Relaxed structures from a DFT study of Co at the Σ3 (111)[1-10] symmetric tilt grain boundary in bcc W

They can include metastable forms and reference structures, such as a clean host or a free molecule. Learned potentials proposed many of the starting structures, and made any amorphous part.

A periodic cell (1 Co and 127 W atoms, net moment 2.4 μB), relaxed in r2SCAN:
128
Lattice="12.676 0 0 0 12.676 0 0 0 12.676" pbc="T T T"
Co 0 0 0
W 3.139 0.001 -0.001
W 6.338 0 0
W 9.536 0 0
W 0 3.142 0
W 3.165 3.166 0
W 6.338 3.168 0
W 9.51 3.165 -0.001
W 0 6.338 0
W 3.168 6.339 0
W 6.338 6.338 0
W 9.508 6.338 0
W -0.001 9.535 0
W 3.165 9.511 0
W 6.338 9.509 0
W 9.51 9.511 -0.001
W 1.578 1.58 1.58
W 4.753 1.584 1.584
W 7.922 1.584 1.584
W 11.095 1.58 1.578
W 1.583 4.754 1.584
W 4.752 4.753 1.583
W 7.923 4.753 1.583
W 11.092 4.754 1.583
W 1.583 7.924 1.584
W 4.752 7.924 1.583
W 7.923 7.924 1.583
W 11.092 7.923 1.583
W 1.578 11.098 1.579
W 4.752 11.093 1.584
W 7.922 11.093 1.584
W 11.095 11.096 1.579
W 12.675 0 3.138
W 3.165 0 3.165
W 6.337 0 3.167
W 9.51 0 3.164
W 0 3.166 3.165
W 3.167 3.168 3.167
W 6.337 3.169 3.168
W 9.508 3.168 3.167
W -0.001 6.338 3.167
W 3.168 6.338 3.168
W 6.337 6.338 3.168
W 9.507 6.338 3.168
W 0 9.511 3.165
W 3.168 9.508 3.168
W 6.338 9.508 3.169
W 9.508 9.509 3.167
W 1.583 1.584 4.753
W 4.752 1.583 4.752
W 7.923 1.584 4.752
W 11.091 1.584 4.753
W 1.583 4.753 4.752
W 4.753 4.753 4.752
W 7.923 4.753 4.752
W 11.092 4.753 4.752
W 1.583 7.924 4.752
W 4.752 7.924 4.752
W 7.923 7.924 4.752
W 11.092 7.924 4.752
W 1.583 11.093 4.752
W 4.752 11.094 4.752
W 7.923 11.093 4.752
W 11.091 11.092 4.752
W 0 0 6.338
W 3.167 0 6.338
W 6.338 0 6.338
W 9.508 0 6.337
W 0 3.168 6.338
W 3.168 3.169 6.338
W 6.337 3.169 6.337
W 9.507 3.169 6.337
W 0 6.338 6.338
W 3.169 6.338 6.338
W 6.338 6.338 6.338
W 9.507 6.339 6.338
W 0 9.509 6.337
W 3.169 9.508 6.338
W 6.338 9.508 6.338
W 9.507 9.508 6.337
W 1.584 1.584 7.923
W 4.752 1.584 7.923
W 7.923 1.583 7.923
W 11.092 1.584 7.923
W 1.583 4.753 7.923
W 4.752 4.753 7.923
W 7.923 4.753 7.923
W 11.092 4.753 7.923
W 1.583 7.924 7.923
W 4.752 7.924 7.923
W 7.923 7.924 7.923
W 11.092 7.924 7.923
W 1.584 11.093 7.923
W 4.752 11.093 7.923
W 7.923 11.094 7.923
W 11.092 11.092 7.922
W 0.001 0.001 9.537
W 3.165 0.001 9.511
W 6.338 0.001 9.508
W 9.511 0 9.51
W 0 3.166 9.51
W 3.167 3.168 9.508
W 6.338 3.169 9.506
W 9.508 3.169 9.507
W 0 6.339 9.508
W 3.168 6.338 9.507
W 6.338 6.339 9.507
W 9.507 6.339 9.507
W 0 9.511 9.51
W 3.167 9.509 9.508
W 6.338 9.508 9.507
W 9.508 9.509 9.508
W 1.58 1.581 11.096
W 4.753 1.584 11.091
W 7.923 1.584 11.091
W 11.097 1.579 11.096
W 1.583 4.754 11.092
W 4.752 4.753 11.092
W 7.923 4.753 11.092
W 11.092 4.753 11.091
W 1.583 7.923 11.092
W 4.753 7.924 11.092
W 7.923 7.924 11.092
W 11.092 7.923 11.091
W 1.58 11.097 11.097
W 4.753 11.093 11.091
W 7.923 11.093 11.091
W 11.097 11.097 11.095

A periodic cell (1 Co and 128 W atoms), relaxed in r2SCAN:
129
Lattice="12.676 0 0 0 12.676 0 0 0 12.676" pbc="T T T"
W 0 -0.001 0.002
W 3.166 0.013 0.002
W 6.336 3.081 0.003
W 0.007 3.168 0.002
W 3.178 3.181 0.002
W 9.518 3.157 0.002
Co 7.341 5.328 0.002
W 0.004 6.334 0.002
W 3.099 6.348 0.002
W 9.592 6.337 0.002
W 5.884 6.79 0.002
W 3.127 9.548 0.003
W 9.495 9.496 0.002
W 12.662 9.508 0.002
W 6.327 9.574 0.002
W 6.34 12.671 0.002
W 9.508 12.669 0.003
W 1.592 1.59 1.586
W 4.756 1.578 1.59
W 7.935 1.558 1.599
W 11.103 1.572 1.583
W 11.117 4.74 1.6
W 1.591 4.753 1.59
W 4.776 4.765 1.587
W 1.559 7.934 1.596
W 7.909 7.901 1.585
W 11.096 7.919 1.591
W 1.57 11.105 1.589
W 4.741 11.115 1.595
W 7.922 11.084 1.588
W 11.085 11.083 1.586
W 4.63 8.046 1.704
W 8.066 4.61 1.9
W 3.164 0.009 3.176
W 6.329 3.135 3.216
W 9.578 3.097 3.243
W 0.02 3.16 3.176
W 3.184 3.174 3.166
W 0.006 6.335 3.176
W 3.151 6.333 3.187
W 6.326 6.348 3.176
W 9.54 6.345 3.216
W 3.134 9.54 3.208
W 6.341 9.525 3.187
W 9.5 9.49 3.167
W 12.666 9.51 3.175
W 0.003 12.672 3.17
W 6.339 12.669 3.176
W 9.514 12.655 3.176
W 1.594 1.582 4.756
W 4.75 1.577 4.763
W 7.93 1.56 4.773
W 11.116 1.559 4.767
W 1.594 4.748 4.758
W 7.93 4.745 4.81
W 11.116 4.745 4.773
W 4.758 4.754 4.763
W 1.578 7.923 4.764
W 4.748 7.927 4.768
W 7.92 7.917 4.762
W 11.098 7.926 4.761
W 1.577 11.098 4.761
W 4.753 11.098 4.763
W 7.928 11.082 4.758
W 11.092 11.082 4.756
W 3.168 0.002 6.34
W 9.528 3.148 6.34
W 0.02 3.16 6.34
W 3.175 3.169 6.34
W 6.337 3.155 6.34
W 0.009 6.337 6.339
W 3.171 6.339 6.34
W 6.336 6.339 6.339
W 9.52 6.338 6.34
W 3.163 9.512 6.34
W 6.336 9.505 6.34
W 9.506 9.5 6.34
W 12.673 9.506 6.34
W 0.008 12.667 6.34
W 6.338 12.666 6.34
W 9.515 12.655 6.34
W 1.594 1.582 7.924
W 4.75 1.577 7.918
W 7.93 1.559 7.907
W 11.117 1.558 7.913
W 1.593 4.747 7.922
W 7.931 4.744 7.87
W 11.116 4.745 7.906
W 4.758 4.755 7.917
W 1.577 7.922 7.916
W 4.748 7.928 7.912
W 7.92 7.917 7.917
W 11.098 7.925 7.918
W 1.576 11.098 7.92
W 4.753 11.097 7.916
W 7.928 11.081 7.922
W 11.093 11.08 7.924
W 9.578 3.097 9.437
W 3.164 0.009 9.505
W 6.329 3.135 9.464
W 0.02 3.161 9.504
W 3.184 3.175 9.513
W 0.006 6.336 9.502
W 3.151 6.333 9.493
W 6.327 6.347 9.503
W 9.54 6.346 9.463
W 3.135 9.539 9.472
W 6.342 9.524 9.494
W 9.501 9.491 9.513
W 12.667 9.511 9.504
W 0.003 12.672 9.509
W 6.339 12.669 9.503
W 9.515 12.656 9.504
W 8.067 4.609 10.779
W 4.628 8.045 10.977
W 1.592 1.59 11.093
W 4.756 1.579 11.09
W 7.935 1.559 11.08
W 11.104 1.572 11.098
W 11.116 4.741 11.079
W 1.591 4.753 11.091
W 4.775 4.766 11.093
W 1.559 7.933 11.083
W 7.909 7.9 11.093
W 11.096 7.919 11.09
W 1.57 11.104 11.091
W 4.741 11.115 11.084
W 7.923 11.085 11.091
W 11.085 11.082 11.093

A periodic cell (1 Co and 120 W atoms), relaxed in r2SCAN with the first 20 atoms held:
121
Lattice="8.9633 0 0 4.4816 7.7624 0 0 0 28.1601" pbc="T T T"
W 0 0 0
W 4.482 0 0
W 2.241 3.881 0
W 6.722 3.881 0
W 4.482 2.587 1.243
W 8.963 2.587 1.243
W 6.722 6.469 1.243
W 11.204 6.469 1.243
W 2.241 1.294 1.998
W 6.722 1.294 1.998
W 4.482 5.175 1.998
W 8.963 5.175 1.998
W 2.241 1.294 26.162
W 6.722 1.294 26.162
W 4.482 5.175 26.162
W 8.963 5.175 26.162
W 4.482 2.587 26.917
W 8.963 2.587 26.917
W 6.722 6.469 26.917
W 11.204 6.469 26.917
W 0 -0.001 2.889
W 2.24 3.881 2.891
W 6.723 3.881 2.89
W 8.963 7.761 2.89
W 4.482 2.586 3.845
W 8.963 2.586 3.849
W 6.722 6.467 3.85
W 11.204 6.467 3.849
W 2.24 1.29 4.73
W 6.724 1.29 4.73
W 4.482 5.175 4.729
W 8.963 5.173 4.732
W 2.241 3.877 5.635
W 6.723 3.877 5.635
W 4.482 7.759 5.635
W 8.964 7.76 5.635
W 4.482 2.585 6.554
W 8.964 2.586 6.565
W 6.724 6.465 6.565
W 11.204 6.466 6.565
W 2.235 1.287 7.464
W 6.728 1.287 7.464
W 4.482 5.178 7.464
W 8.963 5.172 7.467
W 6.729 3.883 8.384
W 11.198 3.883 8.384
W 4.482 7.76 8.388
W 8.963 7.753 8.384
W 4.482 2.585 9.239
W 8.964 2.584 9.305
W 6.722 6.465 9.304
W 11.205 6.465 9.305
W 2.228 1.282 10.181
W 6.736 1.282 10.181
W 4.482 5.185 10.181
W 8.964 5.171 10.197
W 6.734 3.883 11.121
W 11.194 3.883 11.12
W 8.964 7.744 11.121
W 4.482 7.758 11.157
W 4.482 2.581 11.835
W 8.964 2.58 12.068
W 6.722 6.464 12.07
W 11.206 6.464 12.07
W 2.249 1.293 12.819
W 6.715 1.293 12.819
W 4.483 5.161 12.819
W 8.964 5.169 12.829
Co 4.482 2.582 14.08
W 6.726 3.878 14.08
W 11.201 3.878 14.08
W 4.482 7.757 14.08
W 8.963 7.755 14.08
W 2.248 1.293 15.341
W 6.714 1.293 15.341
W 4.48 5.161 15.341
W 8.962 5.169 15.331
W 8.963 2.58 16.092
W 6.721 6.464 16.09
W 11.205 6.464 16.09
W 4.481 2.581 16.325
W 6.733 3.883 17.039
W 11.192 3.883 17.039
W 8.963 7.744 17.039
W 4.481 7.758 17.003
W 2.227 1.282 17.979
W 6.735 1.282 17.979
W 4.481 5.185 17.979
W 8.963 5.171 17.962
W 4.481 2.585 18.92
W 8.963 2.584 18.855
W 6.721 6.465 18.855
W 11.204 6.465 18.855
W 6.728 3.883 19.776
W 11.197 3.883 19.776
W 4.481 7.76 19.772
W 8.963 7.753 19.776
W 2.235 1.287 20.696
W 6.728 1.287 20.696
W 4.481 5.178 20.696
W 8.963 5.172 20.693
W 4.481 2.585 21.606
W 8.963 2.586 21.595
W 6.723 6.465 21.595
W 11.203 6.465 21.595
W 2.24 3.877 22.525
W 6.722 3.877 22.525
W 4.481 7.759 22.525
W 8.963 7.76 22.525
W 2.239 1.29 23.43
W 6.724 1.29 23.43
W 4.481 5.174 23.431
W 8.963 5.173 23.428
W 4.481 2.586 24.315
W 8.963 2.586 24.31
W 6.722 6.467 24.31
W 11.204 6.467 24.31
W 2.24 3.881 25.27
W 6.723 3.881 25.269
W 4.481 7.762 25.271
W 8.963 7.761 25.27

A periodic cell (1 Co and 119 W atoms, net moment 1.1 μB), relaxed in r2SCAN with the first 20 atoms held:
120
Lattice="8.9633 0 0 4.4816 7.7624 0 0 0 28.1601" pbc="T T T"
W 0 0 0
W 4.482 0 0
W 2.241 3.881 0
W 6.722 3.881 0
W 4.482 2.587 1.243
W 8.963 2.587 1.243
W 6.722 6.469 1.243
W 11.204 6.469 1.243
W 2.241 1.294 1.998
W 6.722 1.294 1.998
W 4.482 5.175 1.998
W 8.963 5.175 1.998
W 2.241 1.294 26.162
W 6.722 1.294 26.162
W 4.482 5.175 26.162
W 8.963 5.175 26.162
W 4.482 2.587 26.917
W 8.963 2.587 26.917
W 6.722 6.469 26.917
W 11.204 6.469 26.917
W 2.241 3.881 2.912
W 6.723 3.881 2.911
W 4.481 7.762 2.913
W 8.964 7.761 2.913
W 4.482 2.586 3.869
W 8.964 2.586 3.869
W 6.723 6.468 3.869
W 11.204 6.467 3.87
W 2.241 1.291 4.767
W 6.722 1.293 4.769
W 4.483 5.172 4.769
W 8.962 5.172 4.768
W 2.241 3.879 5.677
W 6.723 3.878 5.677
W 4.481 7.759 5.677
W 8.964 7.759 5.677
W 4.483 2.586 6.614
W 8.963 2.586 6.614
W 6.723 6.466 6.614
W 11.204 6.467 6.61
W 2.241 1.291 7.508
W 6.722 1.291 7.518
W 4.481 5.173 7.518
W 8.963 5.173 7.518
W 6.722 3.88 8.458
W 11.204 3.884 8.454
W 8.968 7.759 8.454
W 13.441 7.759 8.454
W 4.474 2.581 9.363
W 8.971 2.581 9.363
W 6.723 6.474 9.363
W 11.204 6.466 9.373
W 2.241 1.291 10.228
W 6.722 1.299 10.26
W 4.489 5.168 10.259
W 8.956 5.168 10.259
W 0.027 0.011 11.226
W 4.455 0.012 11.226
W 2.241 3.846 11.228
W 6.723 3.877 11.2
W 11.204 6.463 12.127
W 4.436 2.557 12.195
W 9.009 2.556 12.193
W 6.723 6.516 12.193
Co 2.241 1.288 12.694
W 6.723 1.293 12.841
W 4.486 5.169 12.84
W 8.96 5.168 12.84
W 2.239 3.872 14.081
W 6.721 3.876 14.089
W 4.484 7.761 14.079
W 8.958 7.761 14.08
W 2.238 1.289 15.097
W 6.718 1.278 15.304
W 4.47 5.173 15.304
W 8.967 5.174 15.304
W 4.455 2.568 16.016
W 8.983 2.569 16.015
W 6.719 6.49 16.015
W 11.201 6.463 16.064
W 0.011 0.003 16.939
W 4.465 0.003 16.94
W 2.237 3.861 16.939
W 6.719 3.876 16.951
W 2.238 1.29 17.866
W 6.72 1.294 17.91
W 4.483 5.169 17.91
W 8.957 5.169 17.91
W 4.474 2.581 18.798
W 8.965 2.581 18.798
W 6.72 6.471 18.798
W 11.201 6.466 18.801
W 0 -0.001 19.706
W 4.477 -0.001 19.706
W 2.239 3.877 19.706
W 6.72 3.879 19.708
W 2.239 1.291 20.635
W 6.721 1.29 20.645
W 4.479 5.172 20.645
W 8.962 5.172 20.645
W 4.479 2.585 21.548
W 8.962 2.585 21.548
W 6.72 6.467 21.548
W 11.202 6.466 21.552
W 2.239 3.876 22.484
W 6.721 3.877 22.485
W 4.481 7.759 22.485
W 8.961 7.76 22.485
W 2.24 1.291 23.393
W 6.721 1.292 23.394
W 4.481 5.172 23.395
W 8.962 5.172 23.395
W 4.481 2.586 24.29
W 8.963 2.586 24.291
W 6.721 6.467 24.29
W 11.203 6.467 24.29
W 0 -0.001 25.248
W 4.481 -0.001 25.248
W 2.24 3.88 25.248
W 6.722 3.88 25.25

A periodic cell (1 Co and 120 W atoms), relaxed in r2SCAN with the first 20 atoms held:
121
Lattice="8.9633 0 0 4.4816 7.7624 0 0 0 28.1601" pbc="T T T"
W 0 0 0
W 4.482 0 0
W 2.241 3.881 0
W 6.722 3.881 0
W 4.482 2.587 1.243
W 8.963 2.587 1.243
W 6.722 6.469 1.243
W 11.204 6.469 1.243
W 2.241 1.294 1.998
W 6.722 1.294 1.998
W 4.482 5.175 1.998
W 8.963 5.175 1.998
W 2.241 1.294 26.162
W 6.722 1.294 26.162
W 4.482 5.175 26.162
W 8.963 5.175 26.162
W 4.482 2.587 26.917
W 8.963 2.587 26.917
W 6.722 6.469 26.917
W 11.204 6.469 26.917
W 2.24 3.881 2.89
W 6.724 3.881 2.891
W 4.482 7.761 2.89
W 8.963 7.761 2.89
W 4.482 2.586 3.842
W 8.963 2.587 3.853
W 6.724 6.466 3.853
W 11.203 6.466 3.853
W 2.239 1.29 4.733
W 6.725 1.29 4.733
W 4.482 5.175 4.733
W 8.963 5.172 4.738
W 6.728 3.88 5.64
W 11.2 3.88 5.64
W 4.482 7.759 5.638
W 8.964 7.753 5.64
W 4.482 2.584 6.529
W 8.964 2.585 6.574
W 6.724 6.465 6.573
W 11.204 6.465 6.574
W 2.223 1.28 7.463
W 6.741 1.279 7.463
W 4.482 5.192 7.462
W 8.963 5.172 7.485
W 6.728 3.881 8.396
W 11.199 3.881 8.396
W 4.482 7.759 8.413
W 8.963 7.752 8.397
W 4.482 2.584 9.127
W 8.964 2.589 9.331
W 6.728 6.461 9.332
W 11.2 6.46 9.331
W 2.253 1.295 10.178
W 6.713 1.295 10.178
W 4.482 5.156 10.179
W 8.964 5.169 10.21
W 4.483 0.012 11.194
W 2.257 3.865 11.196
W 6.709 3.866 11.196
W 4.482 7.757 11.186
Co 4.485 2.578 11.394
W 8.964 2.596 12.09
W 6.738 6.453 12.088
W 11.19 6.453 12.089
W 2.239 1.284 12.78
W 6.726 1.284 12.781
W 4.483 5.173 12.781
W 8.964 5.168 12.844
W 4.481 2.581 13.613
W 4.482 7.755 14.13
W 6.763 3.898 14.172
W 11.163 3.898 14.172
W 8.964 7.707 14.171
W 2.21 1.271 15.311
W 6.752 1.27 15.312
W 4.48 5.202 15.313
W 8.963 5.167 15.362
W 8.963 2.575 16.124
W 6.717 6.466 16.122
W 11.209 6.466 16.123
W 4.481 2.581 16.177
W 6.727 3.879 17.034
W 11.198 3.879 17.035
W 4.481 7.757 17.023
W 8.962 7.751 17.034
W 2.243 1.29 17.967
W 6.72 1.291 17.967
W 4.481 5.167 17.967
W 8.963 5.171 17.982
W 4.481 2.583 18.89
W 8.963 2.583 18.86
W 6.721 6.465 18.86
W 11.204 6.465 18.86
W 2.24 3.879 19.772
W 6.723 3.879 19.773
W 4.481 7.76 19.767
W 8.963 7.759 19.772
W 2.236 1.287 20.691
W 6.727 1.288 20.691
W 4.481 5.177 20.692
W 8.963 5.172 20.696
W 4.481 2.585 21.594
W 8.963 2.584 21.595
W 6.721 6.466 21.594
W 11.205 6.466 21.594
W 2.241 3.877 22.521
W 6.722 3.877 22.521
W 4.481 7.759 22.522
W 8.963 7.76 22.522
W 2.241 1.291 23.431
W 6.722 1.291 23.43
W 4.481 5.173 23.43
W 8.963 5.173 23.429
W 4.481 2.586 24.314
W 8.963 2.586 24.309
W 6.722 6.467 24.309
W 11.204 6.467 24.309
W 2.24 3.881 25.271
W 6.723 3.881 25.271
W 4.481 7.761 25.269
W 8.963 7.761 25.272

A periodic cell (1 Co and 119 W atoms, net moment 1.7 μB), relaxed in r2SCAN with the first 20 atoms held:
120
Lattice="8.9633 0 0 4.4816 7.7624 0 0 0 28.1601" pbc="T T T"
W 0 0 0
W 4.482 0 0
W 2.241 3.881 0
W 6.722 3.881 0
W 4.482 2.587 1.243
W 8.963 2.587 1.243
W 6.722 6.469 1.243
W 11.204 6.469 1.243
W 2.241 1.294 1.998
W 6.722 1.294 1.998
W 4.482 5.175 1.998
W 8.963 5.175 1.998
W 2.241 1.294 26.162
W 6.722 1.294 26.162
W 4.482 5.175 26.162
W 8.963 5.175 26.162
W 4.482 2.587 26.917
W 8.963 2.587 26.917
W 6.722 6.469 26.917
W 11.204 6.469 26.917
W 2.24 3.881 2.901
W 6.724 3.881 2.901
W 4.482 7.762 2.903
W 8.963 7.761 2.901
W 4.482 2.587 3.862
W 8.964 2.586 3.863
W 6.723 6.468 3.863
W 11.204 6.468 3.863
W 2.241 1.292 4.748
W 6.723 1.292 4.748
W 4.482 5.173 4.749
W 8.964 5.173 4.753
W 2.24 3.88 5.662
W 6.724 3.879 5.662
W 4.482 7.76 5.664
W 8.964 7.759 5.662
W 4.482 2.586 6.59
W 8.964 2.584 6.593
W 6.722 6.468 6.593
W 11.206 6.468 6.593
W 2.241 1.292 7.498
W 6.723 1.292 7.498
W 4.482 5.174 7.498
W 8.964 5.173 7.499
W 4.482 -0.001 8.427
W 2.242 3.88 8.427
W 6.723 3.88 8.428
W 4.482 7.762 8.441
W 4.483 2.585 9.333
W 8.964 2.585 9.342
W 6.722 6.467 9.342
W 11.206 6.467 9.342
W 2.259 1.301 10.219
W 6.706 1.301 10.219
W 4.482 5.153 10.219
W 8.964 5.172 10.217
W 6.728 3.88 11.196
W 11.201 3.88 11.196
W 4.483 7.76 11.211
W 8.965 7.754 11.195
Co 4.483 2.583 11.988
W 8.964 2.571 12.088
W 6.712 6.471 12.086
W 11.216 6.471 12.086
W 2.29 1.317 12.811
W 6.676 1.317 12.812
W 4.483 5.117 12.81
W 8.965 5.172 12.839
W 4.481 0.003 14.054
W 2.247 3.872 14.058
W 6.715 3.872 14.057
W 4.481 7.756 14.1
W 2.22 1.276 15.294
W 6.739 1.275 15.295
W 4.479 5.188 15.294
W 8.96 5.166 15.322
W 4.48 2.579 16.032
W 8.961 2.583 16.076
W 6.724 6.46 16.074
W 11.199 6.46 16.074
W 2.243 3.872 16.963
W 6.716 3.872 16.963
W 4.48 7.755 16.976
W 8.961 7.761 16.962
W 2.241 1.289 17.924
W 6.719 1.289 17.924
W 4.48 5.167 17.924
W 8.962 5.169 17.939
W 4.48 2.583 18.811
W 8.962 2.585 18.818
W 6.723 6.463 18.819
W 11.201 6.463 18.819
W 2.241 3.877 19.728
W 6.72 3.877 19.728
W 4.481 7.759 19.728
W 8.962 7.76 19.728
W 2.24 1.29 20.658
W 6.721 1.29 20.658
W 4.481 5.171 20.657
W 8.962 5.171 20.661
W 4.48 2.584 21.562
W 8.962 2.583 21.565
W 6.721 6.465 21.565
W 11.203 6.465 21.565
W 2.24 3.877 22.496
W 6.721 3.877 22.495
W 4.481 7.758 22.497
W 8.962 7.759 22.496
W 2.24 1.291 23.405
W 6.721 1.291 23.405
W 4.481 5.172 23.405
W 8.963 5.172 23.406
W 4.481 2.585 24.296
W 8.963 2.586 24.296
W 6.722 6.467 24.296
W 11.203 6.467 24.296
W 2.24 3.88 25.256
W 6.722 3.88 25.255
W 4.481 7.762 25.255
W 8.963 7.762 25.256

A periodic cell (1 Co and 119 W atoms, net moment 1.5 μB), relaxed in r2SCAN with the first 20 atoms held:
120
Lattice="8.9633 0 0 4.4816 7.7624 0 0 0 28.1601" pbc="T T T"
W 0 0 0
W 4.482 0 0
W 2.241 3.881 0
W 6.722 3.881 0
W 4.482 2.587 1.243
W 8.963 2.587 1.243
W 6.722 6.469 1.243
W 11.204 6.469 1.243
W 2.241 1.294 1.998
W 6.722 1.294 1.998
W 4.482 5.175 1.998
W 8.963 5.175 1.998
W 2.241 1.294 26.162
W 6.722 1.294 26.162
W 4.482 5.175 26.162
W 8.963 5.175 26.162
W 4.482 2.587 26.917
W 8.963 2.587 26.917
W 6.722 6.469 26.917
W 11.204 6.469 26.917
W 2.241 3.88 2.905
W 6.723 3.881 2.906
W 4.482 7.761 2.908
W 8.964 7.761 2.906
W 4.483 2.586 3.866
W 8.964 2.584 3.866
W 6.723 6.467 3.866
W 11.206 6.467 3.866
W 2.243 1.291 4.757
W 6.724 1.291 4.757
W 4.483 5.171 4.757
W 8.965 5.172 4.756
W 2.242 3.878 5.667
W 6.727 3.878 5.667
W 4.484 7.758 5.67
W 8.966 7.757 5.667
W 4.485 2.584 6.597
W 8.966 2.583 6.598
W 6.724 6.466 6.598
W 11.208 6.465 6.598
W 2.246 1.291 7.504
W 6.724 1.291 7.504
W 4.485 5.169 7.504
W 8.966 5.171 7.511
W 2.242 3.879 8.435
W 6.728 3.879 8.435
W 4.485 7.76 8.437
W 8.967 7.757 8.435
W 4.486 2.583 9.342
W 8.967 2.574 9.352
W 6.719 6.469 9.352
W 11.216 6.469 9.351
W 2.245 1.288 10.236
W 6.727 1.288 10.237
W 4.486 5.17 10.236
W 8.967 5.17 10.242
W 6.737 3.879 11.19
W 11.201 3.88 11.189
W 8.969 7.746 11.19
W 4.487 7.756 11.233
W 4.488 2.58 12.096
W 8.969 2.566 12.139
W 6.716 6.468 12.139
W 11.221 6.468 12.138
W 2.277 1.304 12.836
W 6.701 1.302 12.836
W 4.487 5.133 12.835
W 8.97 5.168 12.841
W 2.239 3.878 14.078
W 6.724 3.878 14.08
Co 4.482 7.758 14.067
W 8.963 7.756 14.078
W 2.236 1.292 15.325
W 6.712 1.294 15.326
W 4.476 5.172 15.324
W 8.956 5.172 15.309
W 4.475 2.586 16.047
W 8.957 2.582 16.038
W 6.714 6.468 16.037
W 11.2 6.468 16.037
W 13.438 7.761 16.926
W 6.722 3.883 16.967
W 11.193 3.883 16.966
W 8.957 7.754 16.966
W 2.239 1.294 17.924
W 6.714 1.294 17.925
W 4.477 5.171 17.924
W 8.958 5.174 17.919
W 4.477 2.587 18.814
W 8.959 2.579 18.809
W 6.71 6.473 18.809
W 11.207 6.472 18.809
W 8.959 0 19.723
W 6.72 3.882 19.725
W 11.199 3.882 19.725
W 8.959 7.761 19.725
W 8.96 5.174 20.648
W 2.239 1.295 20.656
W 6.717 1.295 20.656
W 4.478 5.171 20.656
W 4.478 2.587 21.561
W 8.96 2.585 21.562
W 6.718 6.469 21.563
W 11.202 6.468 21.563
W 6.721 3.88 22.493
W 11.2 3.88 22.493
W 8.961 7.759 22.493
W 13.442 7.76 22.491
W 2.24 1.293 23.403
W 6.719 1.293 23.403
W 4.48 5.173 23.403
W 8.961 5.173 23.403
W 4.48 2.587 24.294
W 8.962 2.586 24.294
W 6.72 6.468 24.294
W 11.203 6.468 24.294
W 4.481 -0.001 25.254
W 8.962 0 25.252
W 6.722 3.881 25.254
W 11.203 3.881 25.255

A slab (1 Co and 119 W atoms, net moment 1.6 μB), relaxed in r2SCAN with the first 20 atoms held:
120
Lattice="8.9633 0 0 4.4816 7.7624 0 0 0 39.32" pbc="T T F"
W 2.237 1.299 18.134
W 6.719 1.299 18.134
W 4.478 5.181 18.134
W 8.96 5.181 18.134
W 4.478 2.593 18.867
W 8.96 2.593 18.867
W 6.719 6.474 18.867
W 11.2 6.474 18.867
W 4.478 0.006 20.116
W 8.959 0.006 20.116
W 6.719 3.887 20.116
W 11.2 3.887 20.116
W 4.478 2.593 21.348
W 8.96 2.593 21.348
W 6.719 6.474 21.348
W 11.2 6.474 21.348
W 2.237 1.299 22.105
W 6.719 1.299 22.105
W 4.478 5.181 22.105
W 8.96 5.181 22.105
W 6.727 3.886 6.482
W 11.192 3.886 6.482
W 8.959 7.749 6.48
Co 13.441 7.761 6.601
W 2.244 1.298 7.208
W 6.711 1.298 7.208
W 4.478 5.168 7.208
W 8.959 5.176 7.212
W 8.959 2.566 7.937
W 6.7 6.48 7.938
W 11.219 6.48 7.938
W 4.478 2.586 7.985
W 8.959 0.001 8.99
W 6.723 3.885 8.965
W 11.196 3.885 8.965
W 8.959 7.758 8.964
W 2.232 1.292 9.847
W 6.723 1.292 9.847
W 4.478 5.182 9.847
W 8.959 5.177 9.854
W 4.478 2.591 10.792
W 8.959 2.592 10.793
W 6.72 6.471 10.793
W 11.198 6.471 10.793
W 4.478 0.006 11.711
W 8.959 0.004 11.714
W 6.717 3.884 11.711
W 11.202 3.884 11.711
W 2.239 1.298 12.635
W 6.717 1.298 12.635
W 4.478 5.175 12.634
W 8.959 5.178 12.635
W 4.478 2.591 13.529
W 8.959 2.589 13.53
W 6.717 6.473 13.531
W 11.202 6.473 13.531
W 4.478 0.002 14.459
W 8.959 0.003 14.461
W 6.719 3.885 14.46
W 11.2 3.885 14.46
W 2.237 1.298 15.366
W 6.719 1.298 15.366
W 4.478 5.178 15.366
W 8.96 5.178 15.366
W 4.478 2.592 16.258
W 8.96 2.592 16.258
W 6.719 6.473 16.257
W 11.2 6.473 16.257
W 4.478 0.005 17.217
W 8.96 0.005 17.217
W 6.719 3.886 17.218
W 11.2 3.886 17.217
W 4.478 0.006 23.009
W 8.96 0.006 23.009
W 6.719 3.887 23.009
W 11.201 3.887 23.009
W 4.478 2.593 23.971
W 8.96 2.593 23.971
W 6.719 6.474 23.971
W 11.2 6.474 23.971
W 2.237 1.299 24.852
W 6.719 1.299 24.852
W 4.478 5.18 24.852
W 8.96 5.18 24.852
W 4.478 0.005 25.767
W 8.96 0.005 25.767
W 6.719 3.886 25.767
W 11.2 3.886 25.767
W 4.478 2.592 26.68
W 8.96 2.592 26.68
W 6.719 6.474 26.68
W 11.2 6.474 26.68
W 2.237 1.3 27.598
W 6.719 1.3 27.598
W 4.478 5.181 27.598
W 8.96 5.181 27.598
W 4.478 0.006 28.522
W 8.96 0.006 28.522
W 6.719 3.887 28.522
W 11.2 3.887 28.522
W 4.478 2.593 29.454
W 8.96 2.593 29.454
W 6.719 6.474 29.454
W 11.2 6.474 29.454
W 2.237 1.298 30.334
W 6.719 1.298 30.334
W 4.478 5.179 30.334
W 8.96 5.179 30.334
W 4.478 0.004 31.384
W 8.96 0.004 31.384
W 6.719 3.885 31.384
W 11.2 3.885 31.384
W 4.478 2.591 32.097
W 8.96 2.591 32.097
W 6.719 6.472 32.097
W 11.2 6.472 32.097
W 2.237 1.297 32.825
W 6.719 1.297 32.826
W 4.478 5.178 32.825
W 8.96 5.178 32.826
